Relaxed surfaces of Zn5Ga12O2N14 (Imm2)

Miller indices refer to the conventional cell with roughly a = 6.4 Å, b = 25.7 Å, c = 5.2 Å. A slab's termination, or an adsorbate's site, needn't be the most stable one. Unless it was free, the lattice is the bulk crystal's, which may come from another functional.

A (010) slab (24 Ga, 28 N, 4 O and 10 Zn atoms), relaxed in r2SCAN:
66
Lattice="8.305 0 0 1.6915 8.1309 0 0 0 26.7694" pbc="T T F"
Zn 4.497 4.695 8.139
N 5.583 3.347 8.822
N 2.088 7.645 8.763
O 3.035 1.346 8.958
Zn 6.807 1.846 8.999
O 8.059 5.435 8.97
Zn 1.005 3.962 9.087
Zn 5.915 7.953 9.083
Zn 3.198 6.267 9.166
N 2.804 4.348 9.632
N 5.166 6.27 9.626
N 5.933 0.3 9.747
Ga 1.333 0.874 9.675
Ga 8.871 7.009 9.679
N 8.498 2.385 9.752
Ga 3.949 2.758 9.78
Ga 6.489 4.823 9.786
N 1.863 0.276 11.539
Ga 2.296 4.85 11.548
N 9.352 6.371 11.544
Ga 4.775 6.865 11.541
Ga 5.6 0.774 11.575
N 4.353 2.298 11.609
Ga 8.101 2.809 11.582
N 6.851 4.331 11.615
N 6.438 7.368 12.442
Ga 1.9 7.888 12.447
N 7.266 1.282 12.47
Ga 2.681 1.781 12.47
N 1.469 3.329 12.464
Ga 5.183 3.821 12.492
N 3.948 5.35 12.452
Ga 7.711 5.862 12.467
N 3.103 1.285 14.317
Ga 6.865 1.796 14.303
N 5.592 3.303 14.327
Ga 1.055 3.823 14.323
N 8.112 5.347 14.299
Ga 3.527 5.847 14.299
N 2.315 7.395 14.306
Ga 6.029 7.887 14.277
N 6.005 0.265 15.154
Ga 1.45 0.785 15.222
N 8.507 2.305 15.225
Ga 3.929 2.8 15.229
N 2.708 4.341 15.23
Ga 6.446 4.84 15.194
N 5.199 6.363 15.161
Ga 8.947 6.875 15.187
Ga 5.644 0.757 16.983
N 6.779 4.366 17.023
N 9.344 6.451 17.017
Ga 4.795 6.823 16.99
N 1.958 0.282 17.137
N 4.32 2.204 17.144
Ga 8.025 2.943 17.091
Ga 2.179 4.939 17.094
Zn 2.352 2.202 17.603
Zn 5.069 3.888 17.686
Zn 1.85 8.028 17.683
O 7.213 1.369 17.8
O 3.881 5.412 17.812
Zn 7.653 5.912 17.77
N 6.428 7.412 17.947
N 1.243 3.579 18.006
Zn 3.651 0.629 18.63

A (010) slab (12 Ga, 14 N, 2 O and 5 Zn atoms), relaxed in r2SCAN with the first 12 atoms held:
33
Lattice="5.2405 0 0 0 6.4428 0 0 0 24.9586" pbc="T T F"
N 0.902 1.607 11.536
N 0.902 4.836 11.536
Ga 2.872 1.611 11.582
Ga 2.872 4.832 11.582
Ga 0.253 3.221 12.444
Ga 0.252 0 12.45
N 3.524 0 12.487
N 3.524 3.221 12.485
N 0.904 0 14.285
Ga 2.873 0 14.325
N 0.903 3.221 14.282
Ga 2.872 3.221 14.319
Zn 4.81 0 7.349
N 0.809 0 8.792
O 0.81 3.221 8.925
Zn 2.733 0 8.952
Zn 2.739 3.221 9.111
Ga 0.187 1.612 9.725
N 3.524 1.6 9.73
Ga 0.187 4.831 9.725
N 3.524 4.843 9.73
Ga 0.248 1.613 15.194
N 3.521 1.61 15.204
Ga 0.248 4.829 15.194
N 3.521 4.833 15.204
N 0.919 1.609 17.021
N 0.919 4.833 17.021
Ga 2.83 1.651 17.088
Ga 2.83 4.791 17.088
Zn 0.117 0 17.668
Zn 0.115 3.221 17.735
O 3.449 0 17.801
N 3.481 3.221 17.911
